Relaxed surfaces of Mg3ZnTe4 (P-43m)

Miller indices refer to the conventional cell with roughly a = 6.4 Å. A slab's termination, or an adsorbate's site, needn't be the most stable one. Unless it was free, the lattice is the bulk crystal's, which may come from another functional.

A (210) slab (24 Mg, 32 Te and 8 Zn atoms), relaxed in r2SCAN+rVV10:
64
Lattice="12.7042 0 0 0 14.2038 0 0 0 25.683" pbc="T T F"
Te 4.633 2.116 7.493
Te 10.913 2.292 7.607
Te 1.792 8.988 7.747
Te 7.363 9.01 7.737
Zn 12.617 0.765 8.432
Mg 4.556 8.846 8.396
Mg 5.996 3.886 8.836
Mg 12.296 4.233 9.034
Mg 8.856 10.956 9.007
Te 7.846 13.456 8.987
Te 11.103 6.631 9.126
Mg 2.376 11.078 9.243
Te 4.825 6.302 9.472
Te 1.673 13.667 9.553
Mg 3.527 1.628 9.843
Mg 9.407 1.324 9.866
Zn 6.911 7.822 9.938
Zn 0.268 8.319 9.859
Te 11.255 10.539 10.466
Te 7.992 3.584 10.749
Te 4.701 10.663 10.667
Te 1.576 3.477 10.77
Mg 6.396 12.884 11.231
Mg 9.749 5.718 11.374
Mg 3.092 5.694 11.549
Mg 12.535 12.79 11.54
Te 4.912 0.852 12.147
Te 11.111 0.859 12.073
Te 8.064 7.806 12.205
Te 1.521 7.879 12.198
Mg 9.7 10.024 12.742
Zn 6.466 2.891 12.812
Zn 0.114 2.79 12.871
Mg 3.348 9.862 12.941
Te 11.264 4.83 13.536
Te 7.874 12.006 13.485
Te 1.712 12.08 13.478
Te 4.759 4.822 13.61
Mg 6.183 7.095 14.143
Mg 9.444 14.191 14.134
Mg 3.397 14.167 14.309
Mg 0.044 7.001 14.452
Te 1.639 2.098 14.935
Te 7.928 2.204 14.913
Te 11.053 9.222 15.016
Te 4.903 9.347 15.217
Zn 0.558 12.063 15.745
Mg 9.879 4.054 15.84
Mg 3.055 4.358 15.817
Zn 6.62 11.566 15.824
Te 8.025 6.219 16.13
Te 11.177 13.584 16.211
Mg 8.728 8.807 16.44
Mg 5.944 1.449 16.649
Te 4.751 13.254 16.557
Te 1.494 6.429 16.696
Mg 2.504 8.929 16.676
Mg 12.348 1.795 16.847
Zn 6.265 4.916 17.251
Mg 10.908 11.039 17.287
Te 1.011 10.876 17.946
Te 8.144 10.897 17.936
Te 4.561 3.389 18.076
Te 10.985 3.565 18.19

A (110) slab (15 Mg, 20 Te and 5 Zn atoms), relaxed in r2SCAN+rVV10 with the first 16 atoms held:
40
Lattice="6.3521 0 0 0 8.9833 0 0 0 34.6033" pbc="T T F"
Te 1.538 4.492 13.826
Mg 3.176 2.246 13.897
Mg 3.176 6.737 13.897
Te 1.538 0 13.968
Zn 0 0 16.143
Te 4.814 2.175 16.143
Mg 0 4.492 16.143
Te 4.814 6.808 16.143
Te 1.538 0 18.318
Mg 3.176 2.246 18.389
Mg 3.176 6.737 18.389
Te 1.538 4.492 18.46
Mg 0 0 20.635
Te 4.814 2.317 20.635
Zn 0 4.492 20.635
Te 4.814 6.666 20.635
Te 4.689 2.158 6.959
Te 4.689 6.825 6.959
Zn 5.868 0 7.745
Mg 5.924 4.492 7.666
Mg 3.197 2.241 9.288
Mg 3.197 6.743 9.288
Te 1.54 0 9.384
Te 1.568 4.492 9.526
Te 4.783 2.318 11.616
Te 4.783 6.665 11.616
Mg 6.331 0 11.685
Zn 6.335 4.492 11.678
Te 1.491 4.492 22.847
Mg 3.157 2.257 22.854
Mg 3.157 6.726 22.854
Te 1.521 0 22.972
Te 4.801 2.171 25.104
Te 4.801 6.812 25.104
Zn 0.015 0 25.203
Mg 6.351 4.492 25.242
Mg 2.703 2.202 26.861
Mg 2.703 6.781 26.861
Te 1.259 0 27.508
Te 1.455 4.492 27.587
